Relaxed structures: Fm-3m KCl(100) on I-42d AgGaTe2(110)

8 cells of KCl(100) on 3 of AgGaTe2(110), with [01-1] along [1-10]; the film is strained by +2.6% and +1.3% in the plane and −0.2% along its normal. The learned potential PET-MAD placed the film on the substrate, for up to three pairs of terminations. DFT then relaxed up to 6 Å on each side of the interface, with the rest of the substrate held and the rest of the film rigid, and the same atoms of each slab alone.

The interface (30 Ag, 48 Cl, 30 Ga, 48 K and 60 Te atoms), relaxed in r2SCAN+rVV10:
216
Lattice="5.319 7.1821 0 -17.2063 7.1821 0 0 0 53.76" pbc="T T F"
Te -8.67 6.201 7.009
Te -1.161 6.201 7.009
Te -10.859 13.383 7.009
Te -3.732 2.854 7.62
Te -13.43 10.036 7.62
Te -5.922 10.036 7.62
Ga -8.952 3.987 8.156
Ga -1.444 3.987 8.156
Ag -14.039 7.337 8.232
Ag -6.53 7.337 8.232
Ag 0.978 7.337 8.232
Ga -11.142 11.169 8.156
Ag -9.468 6.928 9.564
Ag -1.96 6.928 9.564
Ag -11.657 14.11 9.564
Te 0.125 2.63 9.73
Te -9.573 9.812 9.73
Te -2.065 9.812 9.73
Ga -4.929 3.597 9.822
Ga 2.579 3.597 9.822
Ga -7.119 10.779 9.822
Te -12.216 6.217 9.93
Te -4.708 6.217 9.93
Te 2.801 6.217 9.93
Te -3.684 2.63 11.954
Ag -8.603 3.591 12.033
Ag -1.095 3.591 12.033
Ga -13.452 7.182 12.033
Ga -5.944 7.182 12.033
Ga 1.565 7.182 12.033
Te -13.382 9.812 11.954
Te -5.873 9.812 11.954
Ag -10.793 10.773 12.033
Te -8.439 6.348 12.113
Te -0.93 6.348 12.113
Te -10.628 13.53 12.113
Te -12.193 6.348 14.189
Te -4.684 6.348 14.189
Te 2.824 6.348 14.189
Ga 0 0 14.268
Te 0.07 2.63 14.347
Ag -4.849 3.591 14.268
Ag 2.659 3.591 14.268
Ga -9.698 7.182 14.268
Ga -2.189 7.182 14.268
Te -9.628 9.812 14.347
Te -2.119 9.812 14.347
Ag -7.038 10.773 14.268
Te -8.533 6.221 16.423
Te -1.024 6.221 16.423
Te -10.722 13.403 16.423
Ga -8.603 3.591 16.502
Ga -1.095 3.591 16.502
Ag -13.452 7.182 16.502
Ag -5.944 7.182 16.502
Ag 1.565 7.182 16.502
Ga -10.793 10.773 16.502
Te -3.59 2.757 16.581
Te -13.287 9.939 16.581
Te -5.779 9.939 16.581
Ag 0 0 18.736
Te 0.165 2.757 18.657
Ga -4.849 3.591 18.736
Ga 2.659 3.591 18.736
Ag -9.698 7.182 18.736
Ag -2.189 7.182 18.736
Te -9.533 9.939 18.657
Te -2.025 9.939 18.657
Ga -7.038 10.773 18.736
Te -12.287 6.221 18.816
Te -4.779 6.221 18.816
Te 2.73 6.221 18.816
Te -3.684 2.63 20.892
Te -13.382 9.812 20.892
Te -5.873 9.812 20.892
Ag -8.603 3.591 20.971
Ag -1.095 3.591 20.971
Te -8.439 6.348 21.05
Te -0.93 6.348 21.05
Ga -13.452 7.182 20.971
Ga -5.944 7.182 20.971
Ga 1.565 7.182 20.971
Ag -10.793 10.773 20.971
Te -10.628 13.53 21.05
Te -12.175 6.337 23.123
Te -4.641 6.32 23.116
Ga -0.011 0.009 23.177
Ag 2.581 3.608 23.159
Te 2.81 6.364 23.168
Ga -9.68 7.171 23.206
Ga -2.15 7.194 23.224
Ag -7.072 10.754 23.203
Te 0.001 2.629 23.317
Ag -4.834 3.543 23.278
Te -9.665 9.803 23.29
Te -2.144 9.825 23.305
Te -0.935 6.191 25.347
Te -8.48 6.251 25.342
Te -10.65 13.403 25.274
Ga -10.891 10.784 25.412
Ga -8.645 3.621 25.468
Ga -1.228 3.568 25.471
Ag -5.783 7.062 25.497
Te -13.356 9.839 25.457
Te -5.819 9.894 25.526
Te -3.675 2.633 25.635
Ag -13.253 6.998 25.584
Ag 1.799 6.993 25.731
Ag -0.449 0.242 27.026
Ga 2.329 4.016 27.041
Ag -2.737 7.241 27.096
Ag -10.25 7.408 27.059
Ga -7.395 11.241 27.065
Ga -5.045 3.708 27.643
Te -2.187 9.912 27.631
Te -9.682 10.086 27.638
Te 0.066 2.885 27.673
Te -5.055 6.233 27.977
Te -12.481 6.328 28.127
Te 2.778 6.189 28.187
Cl -4.356 2.84 29.706
K -1.45 3.718 30.991
K 1.067 7.098 31.132
K -15.152 8.107 31.141
K -2.813 9.994 31.101
K -12.474 11.781 31.135
Cl -1.123 0.602 31.236
Cl -2.094 6.87 31.219
Cl -12.044 8.653 31.214
K -8.948 9.084 31.189
Cl -5.847 9.614 31.233
Cl 1.606 4.037 31.27
K -11.538 5.522 31.342
Cl -8.373 5.929 31.279
K -5.312 6.616 31.301
Cl -9.371 12.202 31.305
Cl -1.682 3.704 34.211
Cl -2.554 9.983 34.238
K -1.106 0.552 34.284
K 1.532 4.122 34.306
K -8.425 5.955 34.325
Cl -5.239 6.345 34.326
K -2.091 6.836 34.286
Cl 1.031 7.333 34.257
Cl -15.19 8.181 34.306
K -12.058 8.657 34.294
Cl -8.89 9.072 34.317
K -5.77 9.553 34.32
Cl -12.549 11.789 34.302
K -9.402 12.223 34.328
K -4.761 3.235 34.393
Cl -11.548 5.495 34.376
Cl -1.135 0.555 37.414
Cl -4.772 3.248 37.414
K -1.624 3.697 37.414
Cl 1.524 4.146 37.414
K -11.557 5.493 37.414
Cl -8.409 5.942 37.414
K -5.261 6.391 37.414
Cl -2.113 6.839 37.414
K 1.036 7.288 37.414
K -15.194 8.186 37.414
Cl -12.046 8.635 37.414
K -8.897 9.084 37.414
Cl -5.749 9.533 37.414
K -2.601 9.982 37.414
K -12.534 11.777 37.414
Cl -9.386 12.226 37.414
K -1.135 0.555 40.527
K -4.772 3.248 40.527
Cl -1.624 3.697 40.527
K 1.524 4.146 40.527
Cl -11.557 5.493 40.527
K -8.409 5.942 40.527
Cl -5.261 6.391 40.527
K -2.113 6.839 40.527
Cl 1.036 7.288 40.527
Cl -15.194 8.186 40.527
K -12.046 8.635 40.527
Cl -8.897 9.084 40.527
K -5.749 9.533 40.527
Cl -2.601 9.982 40.527
Cl -12.534 11.777 40.527
K -9.386 12.226 40.527
Cl -1.141 0.554 43.641
Cl -4.778 3.247 43.641
K -1.612 3.706 43.643
Cl 1.519 4.145 43.641
K -11.545 5.502 43.643
Cl -8.414 5.941 43.641
K -5.249 6.399 43.643
Cl -2.118 6.838 43.641
K 1.047 7.297 43.643
K -15.182 8.195 43.643
Cl -12.051 8.634 43.641
K -8.886 9.092 43.643
Cl -5.755 9.532 43.641
K -2.589 9.99 43.643
K -12.522 11.786 43.643
Cl -9.392 12.225 43.641
K -1.134 0.556 46.732
K -4.771 3.25 46.732
K 1.525 4.148 46.732
K -8.408 5.943 46.732
K -2.111 6.841 46.732
K -12.044 8.636 46.732
K -5.748 9.534 46.732
K -9.385 12.227 46.732
Cl -1.624 3.697 46.752
Cl -11.557 5.492 46.752
Cl -5.261 6.39 46.752
Cl 1.036 7.288 46.752
Cl -15.193 8.185 46.752
Cl -8.897 9.083 46.752
Cl -2.601 9.981 46.752
Cl -12.534 11.777 46.752

The strained slab of Fm-3m KCl(100) alone (48 Cl and 48 K atoms), relaxed in r2SCAN+rVV10:
96
Lattice="5.319 7.1821 0 -17.2063 7.1821 0 0 0 28.8" pbc="T T F"
Cl -1.137 0.563 6.622
Cl -4.775 3.256 6.622
Cl 1.519 4.155 6.624
Cl -8.412 5.95 6.624
Cl -2.12 6.847 6.622
K -15.202 8.195 6.644
Cl -12.05 8.646 6.624
K -8.891 9.096 6.649
Cl -5.75 9.544 6.625
K -2.61 9.991 6.646
Cl -9.387 12.235 6.627
K -1.625 3.704 6.65
K -11.555 5.5 6.654
K -5.259 6.391 6.65
K 1.031 7.291 6.652
K -12.535 11.785 6.657
K -1.13 0.562 9.721
K -4.774 3.25 9.716
Cl -1.626 3.701 9.727
K 1.526 4.149 9.725
Cl -11.557 5.494 9.731
K -8.409 5.944 9.726
Cl -5.263 6.391 9.727
K -2.113 6.841 9.725
Cl 1.036 7.292 9.729
Cl -15.194 8.19 9.726
K -12.04 8.635 9.723
Cl -8.897 9.085 9.729
K -5.751 9.531 9.726
Cl -2.604 9.984 9.727
Cl -12.534 11.781 9.732
K -9.384 12.226 9.728
Cl -1.138 0.553 12.841
Cl -4.774 3.247 12.841
K -1.626 3.696 12.841
Cl 1.522 4.144 12.841
K -11.559 5.491 12.841
Cl -8.411 5.94 12.841
K -5.263 6.389 12.841
Cl -2.115 6.838 12.841
K 1.033 7.287 12.841
K -15.196 8.184 12.841
Cl -12.048 8.633 12.841
K -8.9 9.082 12.841
Cl -5.752 9.531 12.841
K -2.604 9.98 12.841
K -12.536 11.775 12.841
Cl -9.388 12.224 12.841
K -1.138 0.553 15.954
K -4.774 3.247 15.954
Cl -1.626 3.696 15.954
K 1.522 4.144 15.954
Cl -11.559 5.491 15.954
K -8.411 5.94 15.954
Cl -5.263 6.389 15.954
K -2.115 6.838 15.954
Cl 1.033 7.287 15.954
Cl -15.196 8.184 15.954
K -12.048 8.633 15.954
Cl -8.9 9.082 15.954
K -5.752 9.531 15.954
Cl -2.604 9.98 15.954
Cl -12.536 11.775 15.954
K -9.388 12.224 15.954
Cl -1.143 0.552 19.068
Cl -4.78 3.246 19.068
K -1.615 3.704 19.07
Cl 1.516 4.143 19.068
K -11.548 5.5 19.07
Cl -8.417 5.939 19.068
K -5.251 6.398 19.07
Cl -2.12 6.837 19.068
K 1.045 7.295 19.07
K -15.184 8.193 19.07
Cl -12.053 8.632 19.068
K -8.888 9.091 19.07
Cl -5.757 9.53 19.068
K -2.592 9.989 19.07
K -12.525 11.784 19.07
Cl -9.394 12.223 19.068
K -1.137 0.555 22.159
K -4.773 3.248 22.159
Cl -1.626 3.695 22.178
K 1.523 4.146 22.159
Cl -11.559 5.49 22.178
K -8.41 5.941 22.159
Cl -5.263 6.388 22.178
K -2.114 6.839 22.159
Cl 1.033 7.286 22.178
Cl -15.196 8.184 22.178
K -12.047 8.635 22.159
Cl -8.899 9.082 22.178
K -5.75 9.533 22.159
Cl -2.603 9.979 22.178
Cl -12.536 11.775 22.178
K -9.387 12.226 22.159
